Relaxed structures from a DFT study of an adlayer of SiH on Ru(0001)

They can include metastable forms and reference structures, such as a clean host or a free molecule. Learned potentials proposed many of the starting structures, and made any amorphous part.

A slab (H12Ru64Si12), relaxed in rev-vdW-DF2 with the first 32 atoms held:
88
Lattice="10.8425 0 0 -5.4212 9.3898 0 0 0 22.5" pbc="T T F"
Ru 0 1.565 6
Ru 2.711 1.565 6
Ru 5.421 1.565 6
Ru 8.132 1.565 6
Ru -1.355 3.912 6
Ru 1.355 3.912 6
Ru 4.066 3.912 6
Ru 6.777 3.912 6
Ru -2.711 6.26 6
Ru 0 6.26 6
Ru 2.711 6.26 6
Ru 5.421 6.26 6
Ru -4.066 8.607 6
Ru -1.355 8.607 6
Ru 1.355 8.607 6
Ru 4.066 8.607 6
Ru 1.355 0.783 8.138
Ru 4.066 0.783 8.138
Ru 6.777 0.783 8.138
Ru 9.487 0.783 8.138
Ru 0 3.13 8.138
Ru 2.711 3.13 8.138
Ru 5.421 3.13 8.138
Ru 8.132 3.13 8.138
Ru -1.355 5.477 8.138
Ru 1.355 5.477 8.138
Ru 4.066 5.477 8.138
Ru 6.777 5.477 8.138
Ru -2.711 7.825 8.138
Ru 0 7.825 8.138
Ru 2.711 7.825 8.138
Ru 5.421 7.825 8.138
Ru 2.692 1.576 10.244
Ru 5.426 1.589 10.228
Ru 8.146 1.578 10.234
Ru 4.06 3.9 10.243
Ru -0.004 6.241 10.234
Ru 5.44 6.249 10.246
Ru 2.708 6.264 10.236
Ru -4.058 8.618 10.243
Ru -1.374 8.591 10.228
Ru 1.361 8.604 10.209
Ru 4.061 8.607 10.236
Ru 0.021 1.567 10.268
Ru -1.357 3.914 10.303
Ru 1.364 3.893 10.268
Ru 6.802 3.906 10.279
Ru -2.692 6.241 10.279
Ru 4.098 0.764 12.306
Ru 6.749 0.754 12.321
Ru 4.066 5.529 12.345
Ru 2.703 7.83 12.334
Ru 5.376 7.799 12.345
Ru 0.011 7.863 12.32
Ru 9.473 0.73 12.356
Ru 5.424 3.11 12.375
Ru 1.393 5.516 12.356
Ru 6.755 5.49 12.415
Ru -2.692 7.832 12.375
Ru 0.015 3.121 12.531
Ru 1.372 0.742 12.573
Ru 2.754 3.136 12.573
Ru 8.104 3.081 12.595
Ru -1.327 5.526 12.595
Si 5.413 0.004 14.114
Si 3.993 7.085 14.145
Si 8.045 1.222 14.164
Si -0.114 1.447 14.205
Si 2.941 1.432 14.191
Si 6.69 3.934 14.235
Si 1.4 4.07 14.205
Si 4.169 4.104 14.186
Si -2.772 6.324 14.235
Si 0.253 6.506 14.164
Si -4.181 8.422 14.186
Si -1.351 3.91 14.269
H 4.046 7.054 15.649
H 0.003 9.388 15.614
H 7.975 1.214 15.665
H 2.941 1.432 15.693
H -0.053 1.498 15.706
H 6.761 3.864 15.736
H 1.387 3.992 15.706
H 4.068 4.131 15.686
H -2.676 6.298 15.737
H 0.226 6.571 15.665
H -4.254 8.497 15.686
H -1.34 3.904 15.768

A slab (H12Ru64Si12), relaxed in rev-vdW-DF2 with the first 32 atoms held:
88
Lattice="10.8425 0 0 -5.4212 9.3898 0 0 0 22.5" pbc="T T F"
Ru 0 1.565 6
Ru 2.711 1.565 6
Ru 5.421 1.565 6
Ru 8.132 1.565 6
Ru -1.355 3.912 6
Ru 1.355 3.912 6
Ru 4.066 3.912 6
Ru 6.777 3.912 6
Ru -2.711 6.26 6
Ru 0 6.26 6
Ru 2.711 6.26 6
Ru 5.421 6.26 6
Ru -4.066 8.607 6
Ru -1.355 8.607 6
Ru 1.355 8.607 6
Ru 4.066 8.607 6
Ru 1.355 0.783 8.138
Ru 4.066 0.783 8.138
Ru 6.777 0.783 8.138
Ru 9.487 0.783 8.138
Ru 0 3.13 8.138
Ru 2.711 3.13 8.138
Ru 5.421 3.13 8.138
Ru 8.132 3.13 8.138
Ru -1.355 5.477 8.138
Ru 1.355 5.477 8.138
Ru 4.066 5.477 8.138
Ru 6.777 5.477 8.138
Ru -2.711 7.825 8.138
Ru 0 7.825 8.138
Ru 2.711 7.825 8.138
Ru 5.421 7.825 8.138
Ru 2.696 1.564 10.234
Ru 5.425 1.562 10.208
Ru 8.156 1.565 10.233
Ru 4.071 3.902 10.236
Ru 6.781 3.9 10.234
Ru 0.005 6.232 10.243
Ru -2.693 6.255 10.243
Ru 2.702 6.256 10.244
Ru 5.427 6.272 10.247
Ru -1.375 8.593 10.228
Ru 1.383 8.592 10.226
Ru 0.004 1.558 10.303
Ru -1.341 3.924 10.267
Ru 1.345 3.924 10.268
Ru -4.069 8.626 10.28
Ru 4.076 8.624 10.279
Ru 4.107 0.77 12.319
Ru 6.741 0.767 12.319
Ru 5.424 3.12 12.334
Ru 4.11 5.45 12.346
Ru 6.736 5.447 12.344
Ru 0.005 7.86 12.307
Ru 2.762 3.141 12.352
Ru 8.083 3.139 12.353
Ru -2.693 7.834 12.371
Ru 2.695 7.835 12.374
Ru 5.421 7.798 12.413
Ru 0 3.145 12.529
Ru 1.412 0.782 12.6
Ru 9.428 0.782 12.601
Ru -1.38 5.508 12.57
Ru 1.385 5.508 12.576
Si 5.421 4.614 14.144
Si 0.001 9.376 14.113
Si 3.056 1.661 14.163
Si 7.789 1.662 14.165
Si -1.512 3.863 14.202
Si 1.517 3.862 14.204
Si -2.925 6.247 14.184
Si 2.931 6.249 14.188
Si 0.002 6.52 14.191
Si -4.038 8.513 14.233
Si 4.045 8.516 14.235
Si 0.001 1.566 14.273
H 5.422 0.002 15.614
H 5.423 4.665 15.648
H 3.1 1.608 15.665
H 7.746 1.611 15.667
H -1.445 3.891 15.703
H 1.45 3.89 15.705
H 2.905 6.149 15.688
H -2.9 6.152 15.685
H -0.001 6.522 15.693
H -4.012 8.606 15.734
H 4.023 8.612 15.737
H -0.001 1.587 15.772

A slab (H14Ru64Si14), relaxed in rev-vdW-DF2 with the first 32 atoms held:
92
Lattice="10.8425 0 0 -5.4212 9.3898 0 0 0 22.5" pbc="T T F"
Ru 0 1.565 6
Ru 2.711 1.565 6
Ru 5.421 1.565 6
Ru 8.132 1.565 6
Ru -1.355 3.912 6
Ru 1.355 3.912 6
Ru 4.066 3.912 6
Ru 6.777 3.912 6
Ru -2.711 6.26 6
Ru 0 6.26 6
Ru 2.711 6.26 6
Ru 5.421 6.26 6
Ru -4.066 8.607 6
Ru -1.355 8.607 6
Ru 1.355 8.607 6
Ru 4.066 8.607 6
Ru 1.355 0.783 8.138
Ru 4.066 0.783 8.138
Ru 6.777 0.783 8.138
Ru 9.487 0.783 8.138
Ru 0 3.13 8.138
Ru 2.711 3.13 8.138
Ru 5.421 3.13 8.138
Ru 8.132 3.13 8.138
Ru -1.355 5.477 8.138
Ru 1.355 5.477 8.138
Ru 4.066 5.477 8.138
Ru 6.777 5.477 8.138
Ru -2.711 7.825 8.138
Ru 0 7.825 8.138
Ru 2.711 7.825 8.138
Ru 5.421 7.825 8.138
Ru 2.694 1.575 10.235
Ru 5.426 1.574 10.207
Ru 8.155 1.575 10.233
Ru 0.003 6.235 10.233
Ru -1.361 8.599 10.207
Ru 1.369 8.6 10.207
Ru 0.005 1.553 10.279
Ru -1.366 3.918 10.279
Ru 1.368 3.915 10.279
Ru 4.048 3.925 10.265
Ru 6.799 3.923 10.264
Ru -2.708 6.235 10.264
Ru 2.719 6.236 10.264
Ru 5.424 6.258 10.29
Ru -4.086 8.616 10.265
Ru 4.091 8.612 10.264
Ru 4.11 0.757 12.293
Ru 6.734 0.757 12.293
Ru 5.421 3.087 12.317
Ru -2.674 7.846 12.317
Ru 2.672 7.847 12.319
Ru 0.001 7.875 12.293
Ru 1.395 0.763 12.545
Ru 9.45 0.764 12.54
Ru 0.001 3.129 12.474
Ru 2.747 3.105 12.545
Ru 8.097 3.107 12.536
Ru -1.352 5.519 12.536
Ru 1.353 5.519 12.54
Ru 4.056 5.474 12.533
Ru 6.784 5.473 12.526
Ru 5.419 7.835 12.533
Si 5.422 -0.001 14.11
Si 2.968 1.416 14.185
Si 7.881 1.419 14.181
Si 0.001 1.55 14.219
Si 4.184 3.823 14.231
Si 6.668 3.823 14.229
Si -1.364 3.918 14.215
Si 1.369 3.919 14.219
Si -2.687 6.399 14.228
Si 2.691 6.403 14.231
Si 0.001 6.55 14.181
Si -3.929 8.55 14.231
Si 3.932 8.553 14.231
Si 5.424 6.258 14.271
H 0.005 9.388 15.614
H 2.945 1.43 15.688
H 7.904 1.434 15.684
H 0 1.556 15.719
H -1.361 3.916 15.715
H 1.363 3.917 15.719
H 4.011 3.875 15.726
H 6.843 3.875 15.723
H -2.646 6.222 15.723
H 2.651 6.223 15.725
H 0 6.523 15.683
H -4.061 8.673 15.726
H 4.067 8.677 15.726
H 5.426 6.257 15.771

A slab (H14Ru64Si14), relaxed in rev-vdW-DF2 with the first 32 atoms held:
92
Lattice="10.8425 0 0 -5.4212 9.3898 0 0 0 22.5" pbc="T T F"
Ru 0 1.565 6
Ru 2.711 1.565 6
Ru 5.421 1.565 6
Ru 8.132 1.565 6
Ru -1.355 3.912 6
Ru 1.355 3.912 6
Ru 4.066 3.912 6
Ru 6.777 3.912 6
Ru -2.711 6.26 6
Ru 0 6.26 6
Ru 2.711 6.26 6
Ru 5.421 6.26 6
Ru -4.066 8.607 6
Ru -1.355 8.607 6
Ru 1.355 8.607 6
Ru 4.066 8.607 6
Ru 1.355 0.783 8.138
Ru 4.066 0.783 8.138
Ru 6.777 0.783 8.138
Ru 9.487 0.783 8.138
Ru 0 3.13 8.138
Ru 2.711 3.13 8.138
Ru 5.421 3.13 8.138
Ru 8.132 3.13 8.138
Ru -1.355 5.477 8.138
Ru 1.355 5.477 8.138
Ru 4.066 5.477 8.138
Ru 6.777 5.477 8.138
Ru -2.711 7.825 8.138
Ru 0 7.825 8.138
Ru 2.711 7.825 8.138
Ru 5.421 7.825 8.138
Ru 5.425 1.548 10.245
Ru 2.72 1.559 10.236
Ru 4.07 3.91 10.208
Ru 6.793 3.918 10.245
Ru -2.707 6.243 10.245
Ru 5.431 6.254 10.236
Ru -4.062 8.605 10.208
Ru -1.339 8.613 10.245
Ru -0.008 1.567 10.261
Ru 8.148 1.555 10.279
Ru -1.355 3.912 10.276
Ru 1.35 3.918 10.261
Ru 0.017 6.251 10.279
Ru 2.703 6.262 10.261
Ru 1.356 8.607 10.276
Ru 4.061 8.613 10.261
Ru 1.368 0.736 12.316
Ru 2.757 3.143 12.316
Ru 5.38 3.154 12.301
Ru 4.078 5.431 12.316
Ru -2.752 7.849 12.301
Ru 5.468 7.838 12.316
Ru 6.762 0.791 12.493
Ru 0.029 3.113 12.483
Ru 8.117 3.138 12.492
Ru -1.37 5.486 12.491
Ru -0.015 7.833 12.492
Ru 2.74 7.808 12.484
Ru 4.023 0.807 12.569
Ru 9.535 0.755 12.582
Ru 1.403 5.45 12.581
Ru 6.734 5.502 12.569
Si 8.117 1.574 14.239
Si 5.378 1.727 14.211
Si -1.336 3.902 14.207
Si 6.614 3.869 14.211
Si -0.015 6.268 14.239
Si -2.754 6.422 14.211
Si -1.518 8.563 14.211
Si 1.374 8.596 14.207
Si 0.18 1.491 14.253
Si 2.608 1.624 14.253
Si 1.509 3.794 14.253
Si 2.89 6.186 14.253
Si 5.319 6.319 14.252
Si 4.22 8.489 14.253
H -0.093 1.474 15.735
H 2.89 1.462 15.727
H 5.311 1.542 15.702
H 8.163 1.547 15.737
H -1.36 3.915 15.705
H 1.388 4.038 15.735
H 6.741 4.02 15.702
H -2.821 6.237 15.702
H 0.032 6.241 15.737
H 2.618 6.169 15.735
H 5.601 6.157 15.727
H 1.351 8.61 15.704
H -1.392 8.714 15.702
H 4.098 8.733 15.735

A slab (H14Ru64Si14), relaxed in rev-vdW-DF2 with the first 32 atoms held:
92
Lattice="10.8425 0 0 -5.4212 9.3898 0 0 0 22.5" pbc="T T F"
Ru 0 1.565 6
Ru 2.711 1.565 6
Ru 5.421 1.565 6
Ru 8.132 1.565 6
Ru -1.355 3.912 6
Ru 1.355 3.912 6
Ru 4.066 3.912 6
Ru 6.777 3.912 6
Ru -2.711 6.26 6
Ru 0 6.26 6
Ru 2.711 6.26 6
Ru 5.421 6.26 6
Ru -4.066 8.607 6
Ru -1.355 8.607 6
Ru 1.355 8.607 6
Ru 4.066 8.607 6
Ru 1.355 0.783 8.138
Ru 4.066 0.783 8.138
Ru 6.777 0.783 8.138
Ru 9.487 0.783 8.138
Ru 0 3.13 8.138
Ru 2.711 3.13 8.138
Ru 5.421 3.13 8.138
Ru 8.132 3.13 8.138
Ru -1.355 5.477 8.138
Ru 1.355 5.477 8.138
Ru 4.066 5.477 8.138
Ru 6.777 5.477 8.138
Ru -2.711 7.825 8.138
Ru 0 7.825 8.138
Ru 2.711 7.825 8.138
Ru 5.421 7.825 8.138
Ru -1.353 3.888 10.233
Ru -2.717 6.251 10.207
Ru 0.013 6.252 10.208
Ru -4.083 8.617 10.235
Ru -1.351 8.617 10.208
Ru 1.378 8.618 10.233
Ru 0.013 1.567 10.279
Ru 2.693 1.578 10.265
Ru 5.444 1.575 10.265
Ru 8.121 1.571 10.279
Ru 1.364 3.888 10.264
Ru 4.069 3.911 10.291
Ru 6.779 3.887 10.264
Ru 2.736 6.265 10.264
Ru 5.401 6.269 10.265
Ru 4.071 8.595 10.279
Ru 4.065 0.74 12.318
Ru -1.355 5.527 12.294
Ru 1.317 5.499 12.321
Ru 6.813 5.499 12.318
Ru -2.667 7.8 12.293
Ru -0.043 7.8 12.294
Ru 1.392 0.758 12.547
Ru 6.742 0.759 12.538
Ru 9.488 0.782 12.475
Ru 2.701 3.127 12.534
Ru 5.428 3.126 12.528
Ru -0.003 3.172 12.541
Ru 8.135 3.172 12.538
Ru 4.064 5.488 12.535
Ru 2.673 7.806 12.54
Ru 5.461 7.806 12.546
Si -1.355 7.042 14.11
Si 2.828 1.477 14.233
Si 5.312 1.475 14.23
Si 0.012 1.571 14.22
Si 8.123 1.569 14.216
Si 1.335 4.054 14.232
Si 6.801 4.052 14.23
Si -1.354 4.204 14.182
Si 2.577 6.206 14.232
Si 5.558 6.203 14.233
Si -3.808 8.458 14.186
Si 1.105 8.461 14.182
Si 4.066 8.593 14.219
Si 4.069 3.91 14.272
H -1.351 7.039 15.615
H 2.655 1.527 15.728
H 5.489 1.528 15.724
H 0.008 1.569 15.72
H 8.126 1.568 15.716
H 1.296 3.877 15.727
H 6.84 3.874 15.724
H -1.354 4.176 15.685
H 2.711 6.331 15.726
H 5.427 6.325 15.727
H -3.83 8.472 15.689
H 1.126 8.475 15.685
H 4.065 8.597 15.72
H 4.072 3.91 15.773

A slab (H15Ru64Si15), relaxed in rev-vdW-DF2 with the first 32 atoms held:
94
Lattice="10.8425 0 0 -5.4212 9.3898 0 0 0 22.5" pbc="T T F"
Ru 0 1.565 6
Ru 2.711 1.565 6
Ru 5.421 1.565 6
Ru 8.132 1.565 6
Ru -1.355 3.912 6
Ru 1.355 3.912 6
Ru 4.066 3.912 6
Ru 6.777 3.912 6
Ru -2.711 6.26 6
Ru 0 6.26 6
Ru 2.711 6.26 6
Ru 5.421 6.26 6
Ru -4.066 8.607 6
Ru -1.355 8.607 6
Ru 1.355 8.607 6
Ru 4.066 8.607 6
Ru 1.355 0.783 8.138
Ru 4.066 0.783 8.138
Ru 6.777 0.783 8.138
Ru 9.487 0.783 8.138
Ru 0 3.13 8.138
Ru 2.711 3.13 8.138
Ru 5.421 3.13 8.138
Ru 8.132 3.13 8.138
Ru -1.355 5.477 8.138
Ru 1.355 5.477 8.138
Ru 4.066 5.477 8.138
Ru 6.777 5.477 8.138
Ru -2.711 7.825 8.138
Ru 0 7.825 8.138
Ru 2.711 7.825 8.138
Ru 5.421 7.825 8.138
Ru -1.349 3.895 10.245
Ru 1.359 3.9 10.243
Ru -2.72 6.266 10.244
Ru 0.005 6.257 10.185
Ru 2.723 6.263 10.243
Ru -1.365 8.613 10.244
Ru 1.373 8.611 10.245
Ru 0 1.573 10.264
Ru 2.714 1.562 10.258
Ru 5.424 1.573 10.274
Ru 8.138 1.561 10.257
Ru 4.08 3.905 10.275
Ru 6.771 3.906 10.274
Ru 5.425 6.259 10.258
Ru -4.05 8.598 10.265
Ru 4.058 8.603 10.264
Ru -1.308 5.506 12.287
Ru 1.305 5.506 12.29
Ru -0.001 7.769 12.287
Ru 1.363 0.786 12.46
Ru 4.072 0.763 12.463
Ru 6.77 0.763 12.46
Ru 9.481 0.786 12.462
Ru 2.695 3.146 12.464
Ru 5.421 3.13 12.54
Ru 8.145 3.145 12.46
Ru 4.044 5.483 12.465
Ru 6.797 5.483 12.463
Ru 5.422 7.817 12.46
Ru -0.001 3.184 12.553
Ru -2.663 7.797 12.557
Ru 2.663 7.799 12.553
Si 0.003 1.561 14.216
Si 2.731 1.575 14.198
Si 8.115 1.575 14.197
Si -1.358 4.086 14.244
Si 1.356 4.085 14.239
Si -2.56 6.167 14.245
Si 2.561 6.173 14.24
Si 5.423 6.237 14.199
Si -1.199 8.524 14.245
Si 1.203 8.523 14.245
Si -4.067 8.608 14.218
Si 4.071 8.607 14.216
Si 5.424 1.492 14.253
Si 4.011 3.944 14.251
Si 6.84 3.946 14.252
H 0.002 1.599 15.715
H 2.703 1.561 15.697
H 5.423 1.62 15.749
H 8.142 1.559 15.695
H -1.213 3.829 15.723
H 1.224 3.84 15.721
H 4.106 3.889 15.749
H 6.73 3.883 15.748
H 5.42 6.268 15.697
H -2.714 6.419 15.723
H 2.707 6.41 15.721
H -1.495 8.531 15.723
H 1.499 8.526 15.723
H -4.038 8.591 15.716
H 4.037 8.588 15.715

A slab (H15Ru64Si15), relaxed in rev-vdW-DF2 with the first 32 atoms held:
94
Lattice="10.8425 0 0 -5.4212 9.3898 0 0 0 22.5" pbc="T T F"
Ru 0 1.565 6
Ru 2.711 1.565 6
Ru 5.421 1.565 6
Ru 8.132 1.565 6
Ru -1.355 3.912 6
Ru 1.355 3.912 6
Ru 4.066 3.912 6
Ru 6.777 3.912 6
Ru -2.711 6.26 6
Ru 0 6.26 6
Ru 2.711 6.26 6
Ru 5.421 6.26 6
Ru -4.066 8.607 6
Ru -1.355 8.607 6
Ru 1.355 8.607 6
Ru 4.066 8.607 6
Ru 1.355 0.783 8.138
Ru 4.066 0.783 8.138
Ru 6.777 0.783 8.138
Ru 9.487 0.783 8.138
Ru 0 3.13 8.138
Ru 2.711 3.13 8.138
Ru 5.421 3.13 8.138
Ru 8.132 3.13 8.138
Ru -1.355 5.477 8.138
Ru 1.355 5.477 8.138
Ru 4.066 5.477 8.138
Ru 6.777 5.477 8.138
Ru -2.711 7.825 8.138
Ru 0 7.825 8.138
Ru 2.711 7.825 8.138
Ru 5.421 7.825 8.138
Ru 0.003 1.563 10.227
Ru 2.713 1.581 10.21
Ru 5.424 1.56 10.228
Ru -2.705 6.259 10.228
Ru 2.716 6.257 10.245
Ru -4.078 8.597 10.209
Ru -1.333 8.595 10.21
Ru 8.135 1.575 10.264
Ru -1.363 3.905 10.264
Ru 1.373 3.907 10.256
Ru 4.058 3.911 10.254
Ru 6.795 3.902 10.265
Ru 0.006 6.268 10.255
Ru 5.419 6.268 10.254
Ru 1.352 8.598 10.254
Ru 4.079 8.595 10.256
Ru 1.382 0.767 12.287
Ru 4.034 0.765 12.284
Ru -2.712 7.861 12.283
Ru 6.756 0.782 12.449
Ru 9.503 0.781 12.442
Ru 0.01 3.116 12.44
Ru 5.407 3.117 12.435
Ru -1.365 5.496 12.448
Ru 6.781 5.496 12.435
Ru 1.349 5.477 12.491
Ru 4.066 5.477 12.493
Ru 2.707 7.829 12.491
Ru 2.709 3.054 12.634
Ru -0.068 7.865 12.635
Ru 5.486 7.864 12.633
Ru 8.133 3.13 12.703
Si 8.131 0.032 14.186
Si -0.03 4.679 14.186
Si 5.45 4.679 14.182
Si 0.131 0.141 14.319
Si 5.283 0.141 14.319
Si 1.3 2.162 14.32
Si 4.119 2.161 14.322
Si -1.205 2.262 14.339
Si 6.626 2.265 14.335
Si 2.708 4.691 14.254
Si -2.714 4.867 14.334
Si 1.348 7.045 14.255
Si 4.068 7.046 14.254
Si -3.878 7.091 14.319
Si -1.546 7.094 14.318
H 8.136 0.012 15.685
H -0.008 4.687 15.685
H 5.435 4.69 15.681
H 6.889 2.405 15.814
H 9.37 2.416 15.816
H 1.581 2.474 15.773
H 3.842 2.488 15.772
H 8.138 4.569 15.813
H 2.713 4.681 15.754
H 1.343 7.047 15.755
H 4.08 7.045 15.753
H -1.128 7.163 15.77
H 6.548 7.171 15.771
H 0.02 9.13 15.769
H 5.417 9.13 15.771

A slab (H16Ru64Si16), relaxed in rev-vdW-DF2 with the first 32 atoms held:
96
Lattice="10.8425 0 0 -5.4212 9.3898 0 0 0 22.5" pbc="T T F"
Ru 0 1.565 6
Ru 2.711 1.565 6
Ru 5.421 1.565 6
Ru 8.132 1.565 6
Ru -1.355 3.912 6
Ru 1.355 3.912 6
Ru 4.066 3.912 6
Ru 6.777 3.912 6
Ru -2.711 6.26 6
Ru 0 6.26 6
Ru 2.711 6.26 6
Ru 5.421 6.26 6
Ru -4.066 8.607 6
Ru -1.355 8.607 6
Ru 1.355 8.607 6
Ru 4.066 8.607 6
Ru 1.355 0.783 8.138
Ru 4.066 0.783 8.138
Ru 6.777 0.783 8.138
Ru 9.487 0.783 8.138
Ru 0 3.13 8.138
Ru 2.711 3.13 8.138
Ru 5.421 3.13 8.138
Ru 8.132 3.13 8.138
Ru -1.355 5.477 8.138
Ru 1.355 5.477 8.138
Ru 4.066 5.477 8.138
Ru 6.777 5.477 8.138
Ru -2.711 7.825 8.138
Ru 0 7.825 8.138
Ru 2.711 7.825 8.138
Ru 5.421 7.825 8.138
Ru 0.003 1.563 10.255
Ru 2.713 1.563 10.255
Ru 5.424 1.563 10.256
Ru 8.135 1.563 10.256
Ru -1.353 3.911 10.255
Ru 1.358 3.911 10.255
Ru 4.069 3.911 10.256
Ru 6.779 3.911 10.256
Ru -2.708 6.258 10.255
Ru 0.003 6.258 10.255
Ru 2.714 6.258 10.256
Ru 5.424 6.258 10.256
Ru -4.063 8.606 10.255
Ru -1.353 8.606 10.255
Ru 1.358 8.606 10.255
Ru 4.069 8.606 10.256
Ru 1.354 0.783 12.455
Ru 4.065 0.783 12.455
Ru 6.775 0.783 12.455
Ru 9.486 0.783 12.454
Ru -0.001 3.13 12.455
Ru 2.709 3.131 12.454
Ru 5.42 3.131 12.454
Ru 8.131 3.131 12.454
Ru -1.356 5.478 12.454
Ru 1.354 5.478 12.454
Ru 4.065 5.478 12.454
Ru 6.775 5.478 12.455
Ru -2.712 7.826 12.454
Ru -0.001 7.826 12.454
Ru 2.71 7.826 12.455
Ru 5.42 7.826 12.454
Si 0 1.565 14.223
Si 2.711 1.565 14.223
Si 5.421 1.565 14.223
Si 8.132 1.565 14.223
Si -1.355 3.912 14.223
Si 1.355 3.913 14.223
Si 4.066 3.912 14.223
Si 6.777 3.913 14.223
Si -2.709 6.261 14.222
Si 0 6.26 14.222
Si 2.711 6.26 14.223
Si 5.422 6.26 14.223
Si -4.066 8.608 14.223
Si -1.355 8.607 14.223
Si 1.355 8.607 14.223
Si 4.066 8.607 14.223
H -0.004 1.568 15.723
H 2.706 1.568 15.723
H 5.418 1.568 15.723
H 8.127 1.568 15.723
H -1.36 3.917 15.723
H 1.35 3.915 15.723
H 4.06 3.915 15.723
H 6.772 3.916 15.723
H -2.714 6.263 15.723
H -0.004 6.263 15.722
H 2.707 6.264 15.723
H 5.417 6.263 15.723
H -4.069 8.61 15.723
H -1.36 8.611 15.723
H 1.35 8.61 15.722
H 4.061 8.61 15.723

A slab (H16Ru64Si16), relaxed in rev-vdW-DF2 with the first 32 atoms held:
96
Lattice="10.8425 0 0 -5.4212 9.3898 0 0 0 22.5" pbc="T T F"
Ru 0 1.565 6
Ru 2.711 1.565 6
Ru 5.421 1.565 6
Ru 8.132 1.565 6
Ru -1.355 3.912 6
Ru 1.355 3.912 6
Ru 4.066 3.912 6
Ru 6.777 3.912 6
Ru -2.711 6.26 6
Ru 0 6.26 6
Ru 2.711 6.26 6
Ru 5.421 6.26 6
Ru -4.066 8.607 6
Ru -1.355 8.607 6
Ru 1.355 8.607 6
Ru 4.066 8.607 6
Ru 1.355 0.783 8.138
Ru 4.066 0.783 8.138
Ru 6.777 0.783 8.138
Ru 9.487 0.783 8.138
Ru 0 3.13 8.138
Ru 2.711 3.13 8.138
Ru 5.421 3.13 8.138
Ru 8.132 3.13 8.138
Ru -1.355 5.477 8.138
Ru 1.355 5.477 8.138
Ru 4.066 5.477 8.138
Ru 6.777 5.477 8.138
Ru -2.711 7.825 8.138
Ru 0 7.825 8.138
Ru 2.711 7.825 8.138
Ru 5.421 7.825 8.138
Ru 0.003 1.563 10.255
Ru 2.713 1.563 10.255
Ru 5.424 1.563 10.255
Ru 8.135 1.563 10.255
Ru -1.353 3.911 10.255
Ru 1.358 3.911 10.255
Ru 4.069 3.911 10.255
Ru 6.78 3.911 10.255
Ru -2.707 6.258 10.255
Ru 0.003 6.258 10.255
Ru 2.714 6.258 10.255
Ru 5.424 6.258 10.255
Ru -4.063 8.606 10.255
Ru -1.353 8.605 10.255
Ru 1.358 8.606 10.255
Ru 4.069 8.606 10.255
Ru 1.354 0.783 12.453
Ru 4.065 0.783 12.452
Ru 6.775 0.783 12.453
Ru 9.486 0.783 12.453
Ru -0.001 3.131 12.451
Ru 2.71 3.131 12.453
Ru 5.419 3.131 12.453
Ru 8.13 3.131 12.452
Ru -1.357 5.478 12.454
Ru 1.354 5.478 12.453
Ru 4.065 5.478 12.453
Ru 6.775 5.478 12.452
Ru -2.712 7.826 12.453
Ru -0.002 7.826 12.452
Ru 2.709 7.826 12.453
Ru 5.42 7.826 12.453
Si -0.001 1.566 14.22
Si 2.711 1.564 14.22
Si 5.422 1.564 14.22
Si 8.134 1.566 14.219
Si -1.355 3.911 14.22
Si 1.357 3.913 14.22
Si 4.067 3.913 14.222
Si 6.776 3.913 14.22
Si -2.71 6.26 14.22
Si 0.001 6.26 14.22
Si 2.711 6.26 14.222
Si 5.422 6.26 14.221
Si -4.064 8.607 14.221
Si -1.355 8.608 14.221
Si 1.355 8.607 14.22
Si 4.067 8.605 14.22
H -0.003 1.567 15.72
H 2.709 1.567 15.72
H 5.422 1.567 15.719
H 8.132 1.566 15.719
H -1.357 3.914 15.72
H 1.354 3.914 15.72
H 4.066 3.91 15.722
H 6.776 3.914 15.719
H -2.711 6.259 15.72
H -0.003 6.26 15.72
H 2.706 6.264 15.721
H 5.423 6.263 15.721
H -4.068 8.61 15.721
H -1.356 8.608 15.72
H 1.355 8.61 15.72
H 4.063 8.61 15.72
